Relaxed structures: P61 In2Se3(10-10) on F-43m AlAs(110)

1 cell of In2Se3(10-10) on 6 of AlAs(110), with [1-210] along [1-1-2]; the film is strained by +1.6% and −3.6% in the plane and +1.5% along its normal. The learned potential PET-MAD placed the film on the substrate, for up to three pairs of terminations. DFT then relaxed up to 6 Å on each side of the interface, with the rest of the substrate held and the rest of the film rigid, and the same atoms of each slab alone.

The interface (54 Al, 54 As, 48 In and 72 Se atoms), relaxed in r2SCAN+rVV10:
228
Lattice="4.0073 5.6672 0 -16.0292 11.3344 0 0 0 56" pbc="T T F"
As -2.008 4.08 6.886
As 2 4.08 6.886
As -10.022 9.747 6.886
As -6.015 9.747 6.886
As -2.008 9.747 6.886
As -10.022 15.415 6.886
Al -4.011 5.238 7.566
Al -0.003 5.238 7.566
Al -12.025 10.905 7.566
Al -8.018 10.905 7.566
Al -4.011 10.905 7.566
Al -12.025 16.573 7.566
Al -2.003 2.849 9.008
Al 2.004 2.849 9.008
Al -10.018 8.516 9.008
Al -6.01 8.516 9.008
Al -2.003 8.516 9.008
Al -10.018 14.183 9.008
As -0.001 1.425 9.121
As -8.015 7.093 9.121
As -4.008 7.093 9.121
As -0.001 7.093 9.121
As -12.023 12.76 9.121
As -8.015 12.76 9.121
As -2.003 4.222 11.085
As 2.005 4.222 11.085
Al -4.006 5.652 11.124
Al 0.001 5.652 11.124
As -10.017 9.889 11.085
As -6.01 9.889 11.085
As -2.003 9.889 11.085
Al -12.02 11.32 11.124
Al -8.013 11.32 11.124
Al -4.006 11.32 11.124
As -10.017 15.556 11.085
Al -12.02 16.987 11.124
As 0 1.417 13.107
Al -2.004 2.834 13.107
Al 2.004 2.834 13.107
As -8.015 7.084 13.107
As -4.007 7.084 13.107
As 0 7.084 13.107
Al -10.018 8.501 13.107
Al -6.011 8.501 13.107
Al -2.004 8.501 13.107
As -12.022 12.751 13.107
As -8.015 12.751 13.107
Al -10.018 14.168 13.107
Al 0 0 15.111
As -6.011 4.25 15.111
As -2.004 4.25 15.111
As 2.004 4.25 15.111
Al -8.015 5.667 15.111
Al -4.007 5.667 15.111
Al 0 5.667 15.111
As -14.026 9.918 15.111
As -10.018 9.918 15.111
As -6.011 9.918 15.111
Al -12.022 11.334 15.111
Al -8.015 11.334 15.111
As 0 1.417 17.115
Al -2.004 2.834 17.115
Al 2.004 2.834 17.115
As -8.015 7.084 17.115
As -4.007 7.084 17.115
As 0 7.084 17.115
Al -10.018 8.501 17.115
Al -6.011 8.501 17.115
Al -2.004 8.501 17.115
As -12.022 12.751 17.115
As -8.015 12.751 17.115
Al -10.018 14.168 17.115
As -5.963 4.267 19.114
As -1.945 4.325 19.096
As 1.996 4.254 19.137
Al -7.945 5.665 19.1
Al 3.982 5.664 19.093
As -10.055 9.89 19.1
As -5.974 9.94 19.094
Al -12.093 11.258 19.112
Al -8.02 11.273 19.086
Al -3.965 5.714 19.152
Al 0.025 5.766 19.17
As -10.09 15.5 19.163
As -0.05 1.507 21.003
Al -10.042 8.321 20.969
As -7.939 7.112 21.093
As 0.11 7.325 21.07
Al -5.908 8.51 21.073
As -8.077 12.651 21.122
Al -10.158 13.939 21.084
Al -14.021 14.091 21.088
Al -1.925 3.137 21.245
As -3.907 7.135 21.168
Al -1.946 8.662 21.232
As -12.151 12.519 21.235
As 1.961 4.457 22.874
As -10.135 9.789 22.878
Al -15.987 11.373 22.905
As -5.88 10.069 23
Al -3.859 5.556 23.083
Al -7.725 5.684 23.067
Al 0.027 6.027 23.105
Al -8.056 11.161 23.067
As -10.276 15.251 23.115
Al -12.253 10.94 23.186
As -1.73 4.437 23.316
As -5.878 4.18 23.365
Se 1.212 7.499 24.561
In 0.529 1.523 25.045
In -5.743 8.57 25.092
Se 2.029 3.8 25.192
Se -7.812 6.94 25.228
Se -3.838 6.9 25.212
In -9.494 8.92 25.198
In -11.456 14.235 25.299
Se -8.742 11.587 25.369
Se -12.599 11.764 25.428
Se -5.04 4.096 26.901
In -2.852 2.226 27.121
Se -0.504 5.797 27.213
In -2.39 7.599 27.246
Se -5.269 10.054 27.23
Se -0.413 0.831 27.415
In -12.617 9.961 27.44
In -7.247 11.773 27.483
Se -10.403 8.565 27.596
Se -10.641 14.171 27.683
Se -7.462 6.69 29.071
Se 1.956 3.681 29.265
In -4.527 5.019 29.252
Se -8.633 10.68 29.336
In -6.022 8.759 29.378
Se -3.557 7.407 29.549
In -14.923 12.562 29.454
Se -2.434 3.297 29.593
In -0.382 4.867 29.593
Se -12.547 11.396 29.584
Se -11.065 8.311 31.325
Se -5.633 4.211 31.467
In -7.671 5.877 31.49
Se 0.565 6.393 31.463
Se -11.217 13.79 31.508
In -7.7 11.514 31.553
In 2.673 4.47 31.681
Se -5.634 9.875 31.714
In -13.433 9.994 31.705
Se -15.534 11.956 31.903
Se -2.942 7.138 33.187
Se -2.208 3.383 33.399
Se -7.649 7.514 33.465
In -4.299 4.985 33.553
In -0.629 5.485 33.582
In -10.208 8.924 33.712
In -10.989 12.546 33.736
Se 1.543 3.53 33.833
Se -8.764 11.117 33.896
Se -12.561 10.545 34.094
Se -5.283 9.477 35.385
Se 0.002 0.835 35.574
In -8.176 6.137 35.611
In -2.729 8.164 35.572
In -2.235 2.231 35.737
Se -5.564 4.801 35.775
Se -6.692 13.163 35.825
Se -10.678 14.064 35.816
In -12.94 15.423 35.803
Se -0.354 6.497 35.971
Se -9.062 11.145 37.655
Se -1.439 3.559 37.793
Se -3.629 7.044 37.798
In -5.667 8.71 37.82
Se -13.22 10.957 37.838
In -9.704 8.681 37.883
In 0.67 1.637 38.011
Se -7.638 7.042 38.044
In -11.43 12.828 38.035
Se -13.53 14.789 38.233
Se -4.946 4.304 39.518
Se -0.204 6.217 39.729
Se -5.645 10.348 39.795
In -2.633 2.652 39.912
In -2.295 7.819 39.883
In -8.204 11.757 40.043
In -12.992 9.712 40.067
Se -0.46 0.697 40.163
Se -10.767 8.283 40.226
Se -10.557 13.379 40.425
Se -7.287 6.643 41.715
Se 2.006 3.669 41.904
In -4.733 5.33 41.902
In -6.172 8.971 41.941
In -0.231 5.064 42.067
Se -3.56 7.635 42.105
Se -12.682 11.231 42.146
In -14.944 12.589 42.133
Se -8.695 10.329 42.155
Se -2.357 3.664 42.301
Se -5.596 4.12 44.053
In -7.624 5.82 44.134
Se 0.573 6.384 44.1
Se -11.078 8.322 44.105
Se -11.244 13.807 44.236
In 2.701 4.467 44.317
In -7.791 11.522 44.274
Se -5.671 9.907 44.4
In -13.432 9.994 44.382
Se -15.52 11.985 44.577
Se -2.858 7.173 45.556
Se -2.145 3.239 45.745
In -4.145 5.027 45.986
In -0.619 5.301 46.144
Se -7.185 7.19 46.22
Se 1.598 3.645 46.548
In -10.526 9.024 46.575
Se -8.918 11.125 46.588
In -11.083 12.732 46.595
Se -12.686 10.656 46.804
In -4.695 11.543 47.81
In -2.502 8.204 47.923
In -2.773 2.354 48.149
In -12.652 16.013 48.115
Se -4.605 4.356 48.466
Se -0.733 6.263 48.597
Se -10.5 7.472 48.589
Se -11.024 14.19 48.711
Se -4.656 9.227 48.814
Se -0.644 1.314 49.155

The strained slab of P61 In2Se3(10-10) alone (48 In and 72 Se atoms), relaxed in r2SCAN+rVV10:
120
Lattice="4.0073 5.6672 0 -16.0292 11.3344 0 0 0 38.4" pbc="T T F"
Se -8.117 7.671 6.87
Se -12.884 14.495 7.119
Se -3.704 7.51 7.301
Se -12.283 10.384 7.415
Se -8.777 11.754 7.38
Se -1.138 3.434 7.504
In -5.96 8.474 7.897
In -9.815 9.331 7.864
In -11.194 12.772 7.982
In 1.019 2.331 8.196
Se -4.929 4.58 9.195
Se -0.106 6.518 9.423
In -2.348 8.035 9.412
In -2.709 3.092 9.479
Se -5.563 10.492 9.45
Se -15.443 11.628 9.709
In -13.015 9.896 9.889
In -7.9 12.068 9.85
Se -10.541 8.555 10.249
Se -10.393 13.458 10.377
Se -7.124 6.829 11.424
Se 2.123 3.868 11.574
In -4.585 5.542 11.618
In -0.123 5.316 11.735
In -6.004 9.175 11.665
Se -3.404 7.85 11.768
Se -2.198 3.821 11.935
Se -8.491 10.519 11.876
In -14.582 12.717 11.89
Se -12.329 11.369 11.967
Se -10.89 8.483 13.7
Se -5.458 4.383 13.842
Se 0.74 6.565 13.838
In -7.496 6.048 13.864
In -7.525 11.686 13.927
Se -11.042 13.963 13.882
In 2.849 4.642 14.055
Se -5.459 10.047 14.088
In -13.258 10.166 14.079
Se -15.359 12.128 14.277
Se -2.767 7.31 15.562
Se -2.033 3.555 15.773
Se -7.474 7.686 15.839
In -4.124 5.157 15.927
In -0.454 5.657 15.956
In -10.033 9.096 16.087
In -10.813 12.717 16.111
Se 1.719 3.702 16.207
Se -8.588 11.289 16.27
Se -12.386 10.717 16.469
Se -5.108 9.649 17.759
Se 0.177 1.007 17.948
In -2.554 8.335 17.946
In -8.001 6.309 17.985
In -2.059 2.403 18.111
Se -5.389 4.973 18.15
Se -10.524 7.668 18.199
Se -10.503 14.236 18.191
In -12.765 15.595 18.177
Se -0.178 6.669 18.345
Se -8.887 11.317 20.03
Se -1.263 3.731 20.168
Se -3.454 7.216 20.172
In -5.492 8.882 20.195
Se -13.045 11.129 20.212
In -9.529 8.852 20.258
In 0.845 1.808 20.385
Se -7.463 7.214 20.418
In -11.255 13 20.41
Se -13.355 14.961 20.608
Se -4.77 4.476 21.892
Se -0.029 6.389 22.103
Se -5.47 10.52 22.17
In -2.458 2.824 22.286
In -2.12 7.99 22.257
In -12.817 9.884 22.441
In -8.029 11.929 22.417
Se -0.285 0.869 22.538
Se -10.592 8.455 22.601
Se -10.382 13.551 22.799
Se -7.112 6.815 24.089
Se 2.181 3.841 24.278
In -4.558 5.502 24.276
In -5.997 9.143 24.316
In -0.056 5.236 24.442
Se -3.385 7.807 24.48
Se -8.52 10.501 24.53
Se -12.507 11.403 24.521
In -14.769 12.761 24.507
Se -2.182 3.836 24.675
Se -5.421 4.292 26.427
In -7.449 5.992 26.509
Se 0.749 6.556 26.474
Se -10.903 8.494 26.479
In -7.615 11.694 26.648
Se -11.069 13.979 26.61
In 2.876 4.639 26.691
Se -5.496 10.079 26.774
In -13.256 10.166 26.756
Se -15.345 12.157 26.951
Se -2.683 7.345 27.931
Se -1.97 3.411 28.119
In -3.97 5.199 28.36
In -0.444 5.473 28.518
Se -7.01 7.362 28.594
Se 1.773 3.817 28.923
In -10.351 9.195 28.95
Se -8.743 11.296 28.963
In -10.908 12.904 28.97
Se -12.511 10.828 29.178
In -8.527 6.048 30.184
In -2.327 8.376 30.297
In -2.598 2.526 30.524
In -12.477 16.185 30.49
Se -4.43 4.527 30.84
Se -0.557 6.435 30.971
Se -10.324 7.644 30.963
Se -10.848 14.361 31.085
Se -4.481 9.399 31.188
Se -0.469 1.486 31.53

The interface (54 Al, 54 As, 48 In and 72 Se atoms), relaxed in r2SCAN+rVV10:
228
Lattice="4.0073 5.6672 0 -16.0292 11.3344 0 0 0 57.6" pbc="T T F"
As -2.008 4.08 6.926
As 2 4.08 6.926
As -10.022 9.747 6.926
As -6.015 9.747 6.926
As -2.008 9.747 6.926
As -10.022 15.415 6.926
Al -4.011 5.238 7.606
Al -0.003 5.238 7.606
Al -12.025 10.905 7.606
Al -8.018 10.905 7.606
Al -4.011 10.905 7.606
Al -12.025 16.573 7.606
Al -2.003 2.849 9.048
Al 2.004 2.849 9.048
Al -10.018 8.516 9.048
Al -6.01 8.516 9.048
Al -2.003 8.516 9.048
Al -10.018 14.183 9.048
As -0.001 1.425 9.161
As -8.015 7.093 9.161
As -4.008 7.093 9.161
As -0.001 7.093 9.161
As -12.023 12.76 9.161
As -8.015 12.76 9.161
As -2.003 4.222 11.125
As 2.005 4.222 11.125
As -10.017 9.889 11.125
As -6.01 9.889 11.125
As -2.003 9.889 11.125
As -10.017 15.556 11.125
Al -4.006 5.652 11.164
Al 0.001 5.652 11.164
Al -12.02 11.32 11.164
Al -8.013 11.32 11.164
Al -4.006 11.32 11.164
Al -12.02 16.987 11.164
As 0 1.417 13.147
Al -2.004 2.834 13.147
Al 2.004 2.834 13.147
As -8.015 7.084 13.147
As -4.007 7.084 13.147
As 0 7.084 13.147
Al -10.018 8.501 13.147
Al -6.011 8.501 13.147
Al -2.004 8.501 13.147
As -12.022 12.751 13.147
As -8.015 12.751 13.147
Al -10.018 14.168 13.147
Al 0 0 15.151
As -6.011 4.25 15.151
As -2.004 4.25 15.151
As 2.004 4.25 15.151
Al -8.015 5.667 15.151
Al -4.007 5.667 15.151
Al 0 5.667 15.151
As -14.026 9.918 15.151
As -10.018 9.918 15.151
As -6.011 9.918 15.151
Al -12.022 11.334 15.151
Al -8.015 11.334 15.151
As 0 1.417 17.155
Al -2.004 2.834 17.155
Al 2.004 2.834 17.155
As -8.015 7.084 17.155
As -4.007 7.084 17.155
As 0 7.084 17.155
Al -10.018 8.501 17.155
Al -6.011 8.501 17.155
Al -2.004 8.501 17.155
As -12.022 12.751 17.155
As -8.015 12.751 17.155
Al -10.018 14.168 17.155
As -5.986 4.291 19.101
Al -3.945 5.649 19.121
Al 0.033 5.636 19.142
As -6.033 9.922 19.145
Al -4.028 11.331 19.148
As -1.976 4.203 19.204
As 2.016 4.204 19.201
Al 4.001 5.666 19.156
As -10.054 9.911 19.154
Al -12.05 11.341 19.153
Al -8.063 11.343 19.168
As -10.04 15.568 19.183
Al -1.92 8.481 21.026
As -3.927 7.122 21.076
As -8.078 7.151 21.105
Al -6.006 8.419 21.074
As -0.001 1.411 21.192
As 0.039 7.043 21.185
Al -10.108 8.559 21.215
As -12.034 12.745 21.186
As -8.079 12.763 21.16
Al -1.992 2.842 21.29
Al 2.005 2.84 21.296
Al -10.046 14.21 21.269
As -5.856 4.49 22.787
Al 0.058 5.204 22.795
Al -12.073 10.894 22.77
Al -12.018 16.584 22.799
As -6.095 9.935 22.94
Al -3.701 5.706 23.031
Al -8.239 11.199 23.038
Al -4.05 11.284 22.965
As -1.967 4.066 23.438
As -10.096 9.681 23.363
As -10.047 15.38 23.444
As 2.032 4.038 23.459
Se -4.024 7.323 24.894
In -2.231 9.289 25.135
Se -7.878 12.051 25.316
Se -7.896 5.815 25.442
In -6.195 10.03 25.536
Se -0.034 1.233 26.744
Se -0.885 5.438 26.841
Se -11.842 12.868 26.929
In -1.821 2.973 27.044
Se -4.512 3.73 27.045
Se -10.456 8.895 27.04
In -9.769 11.444 27.041
In -3.456 6.138 27.118
In -8.288 7.592 27.515
Se -6.038 8.678 27.655
Se 2.393 3.919 29.031
Se -2.88 7.779 29.069
In -0.625 0.619 29.197
Se -13.501 9.899 29.184
Se -5.073 11.566 29.217
In -0.566 6.416 29.278
In -11.251 13.55 29.335
In -11.395 8.091 29.414
Se -8.976 11.735 29.511
Se -2.618 2.397 29.551
Se -5.569 5.128 30.908
Se -6.304 8.883 31.119
Se -0.863 4.753 31.186
In -7.882 6.781 31.302
In -4.213 7.282 31.273
In 1.697 3.343 31.433
In -13.552 11.055 31.457
Se 0.252 1.15 31.617
Se -10.055 8.736 31.553
Se -11.98 13.056 31.815
Se -3.228 2.789 33.105
In -5.782 4.103 33.292
In -0.335 6.129 33.331
Se -8.513 11.431 33.294
Se 2.188 4.771 33.545
Se -2.948 7.465 33.496
In -6.277 10.036 33.458
In -7.593 13.845 33.523
Se -9.855 15.204 33.537
Se -8.158 5.769 33.691
Se 0.55 1.122 35.376
In -2.844 3.556 35.541
Se -4.882 5.222 35.518
Se -7.073 8.707 35.514
In 1.192 3.586 35.604
Se -11.32 12.644 35.558
In -9.181 10.63 35.731
Se -0.874 5.225 35.764
In -13.111 10.773 35.756
Se -11.01 8.812 35.954
Se -3.566 7.962 37.238
Se -8.307 6.05 37.449
Se 1.141 7.586 37.516
In -6.216 4.448 37.603
In -5.878 9.615 37.632
In -0.307 0.509 37.763
In -11.549 13.889 37.787
Se 2.256 3.983 37.947
Se -8.051 11.57 37.884
Se -13.983 10.222 38.145
Se -1.224 5.623 39.435
In -3.779 6.937 39.623
Se -10.517 8.598 39.624
In -2.339 3.296 39.662
Se -4.951 4.631 39.826
In -8.281 7.202 39.788
Se 0.184 1.937 39.876
In -9.597 11.011 39.853
Se -11.859 12.37 39.867
Se -6.154 8.603 40.021
Se 2.554 3.955 41.706
Se -2.879 8.056 41.848
Se -5.069 11.541 41.844
In -0.811 0.752 41.934
In -0.841 6.39 41.871
Se -13.324 9.81 41.888
Se -2.877 2.391 42.095
In -7.178 13.464 42.062
In -11.107 13.607 42.086
Se -9.007 11.645 42.284
Se -5.569 5.128 43.568
Se -0.863 4.753 43.846
Se -6.304 8.883 43.779
In -4.213 7.282 43.934
In -7.882 6.781 43.962
In 1.697 3.343 44.093
In -13.552 11.055 44.117
Se -10.055 8.736 44.214
Se 0.252 1.15 44.277
Se -11.98 13.056 44.475
Se -3.126 2.776 45.834
Se -8.529 11.291 45.787
In -0.525 6.296 45.917
In -5.625 4.212 46.034
Se 2.267 4.822 46.118
Se -2.975 7.596 46.137
In -6.153 9.973 46.146
In -7.622 13.678 46.116
Se -9.792 15.195 46.211
Se -8.188 5.91 46.362
Se -15.198 12.489 47.63
In 1.012 3.68 47.996
In -8.926 10.03 48.047
In -2.99 3.567 48.342
Se -0.936 5.302 48.319
In -12.921 10.903 48.302
Se -5.129 4.943 48.425
Se -6.703 8.986 48.469
Se -10.802 12.422 48.491
Se -11.076 8.722 48.581
In -0.493 0.664 49.8
In -11.54 14.343 49.859
Se 2.218 3.99 50.352
Se -2.255 2.287 50.505
Se -14.127 10.633 50.678

The strained slab of P61 In2Se3(10-10) alone (48 In and 72 Se atoms), relaxed in r2SCAN+rVV10:
120
Lattice="4.0073 5.6672 0 -16.0292 11.3344 0 0 0 40.32" pbc="T T F"
Se -4.009 7.95 7.188
Se -8.195 10.819 7.351
Se -8.313 6.069 7.509
In -2.612 9.931 8.004
In -6.067 9.729 8.073
Se -4.54 4.194 9.327
Se -1.159 5.69 9.253
Se 0.075 1.442 9.405
Se -11.63 12.714 9.397
Se -10.602 8.635 9.539
In -9.627 11.15 9.504
In -3.856 6.703 9.56
In -1.608 3.23 9.814
In -8.43 7.316 9.87
Se -6.098 8.315 10.241
Se 2.401 3.898 11.483
Se -2.844 8.004 11.628
In -0.719 0.613 11.714
In -0.697 6.455 11.724
Se -13.469 9.79 11.699
Se -5.065 11.395 11.732
In -11.157 13.392 11.806
In -7.416 13.607 11.937
Se -2.737 2.431 12.045
Se -8.951 11.536 12.015
Se -5.57 5.119 13.367
Se -0.864 4.743 13.645
Se -6.305 8.874 13.579
In -4.214 7.272 13.733
In -7.883 6.772 13.762
In 1.696 3.334 13.892
In -13.553 11.046 13.916
Se -10.056 8.727 14.013
Se 0.251 1.14 14.076
Se -11.981 13.047 14.274
Se -3.229 2.78 15.565
In -5.783 4.094 15.752
In -0.336 6.12 15.791
Se -8.514 11.422 15.754
In -6.278 10.027 15.917
Se 2.187 4.762 16.005
Se -2.949 7.456 15.955
In -7.594 13.836 15.983
Se -9.856 15.194 15.996
Se -4.152 11.427 16.15
Se 0.549 1.113 17.835
In -2.845 3.547 18
Se -4.883 5.213 17.977
Se -7.074 8.698 17.973
Se -11.321 12.635 18.017
In 1.192 3.577 18.063
Se -0.875 5.216 18.224
In -9.182 10.621 18.191
In -13.112 10.764 18.215
Se -11.011 8.802 18.413
Se -3.567 7.953 19.698
Se -8.308 6.041 19.909
Se 1.14 7.577 19.975
In -6.217 4.439 20.063
In -5.879 9.605 20.092
In -0.308 0.5 20.223
In -11.55 13.88 20.247
Se -8.052 11.56 20.343
Se 2.255 3.974 20.406
Se -13.984 10.213 20.605
Se -1.225 5.614 21.895
In -2.34 3.286 22.121
In -3.78 6.927 22.082
Se -10.518 8.588 22.084
In -8.282 7.193 22.247
Se 0.183 1.928 22.335
Se -4.952 4.622 22.285
In -9.598 11.002 22.313
Se -11.86 12.361 22.326
Se -6.155 8.594 22.48
Se 2.553 3.946 24.166
In -0.842 6.381 24.33
Se -2.88 8.046 24.308
Se -13.325 9.801 24.348
Se -5.07 11.532 24.304
In -0.812 0.743 24.393
In -7.179 13.454 24.521
In -11.108 13.598 24.545
Se -2.878 2.382 24.554
Se -9.008 11.636 24.744
Se -5.57 5.119 26.028
Se -6.305 8.874 26.239
Se -0.864 4.743 26.305
In -7.883 6.772 26.422
In -4.214 7.272 26.393
In 1.696 3.334 26.553
In -13.553 11.046 26.577
Se 0.251 1.14 26.737
Se -10.056 8.727 26.674
Se -11.981 13.047 26.935
Se -8.53 11.282 28.246
Se -3.127 2.767 28.293
In -0.526 6.287 28.376
In -5.626 4.203 28.493
Se 2.266 4.812 28.578
Se -2.976 7.587 28.596
In -6.154 9.964 28.606
In -7.623 13.669 28.576
Se -9.793 15.186 28.671
Se -8.189 5.901 28.822
Se -15.199 12.48 30.09
In 1.011 3.671 30.455
In -8.927 10.021 30.507
In -2.991 3.558 30.802
Se -0.937 5.293 30.778
In -12.922 10.894 30.761
Se -5.13 4.934 30.884
Se -6.704 8.977 30.928
Se -11.077 8.712 31.041
Se -10.803 12.413 30.951
In -0.494 0.655 32.26
In -11.541 14.334 32.319
Se 2.217 3.981 32.812
Se -2.256 2.277 32.965
Se -14.128 10.624 33.137
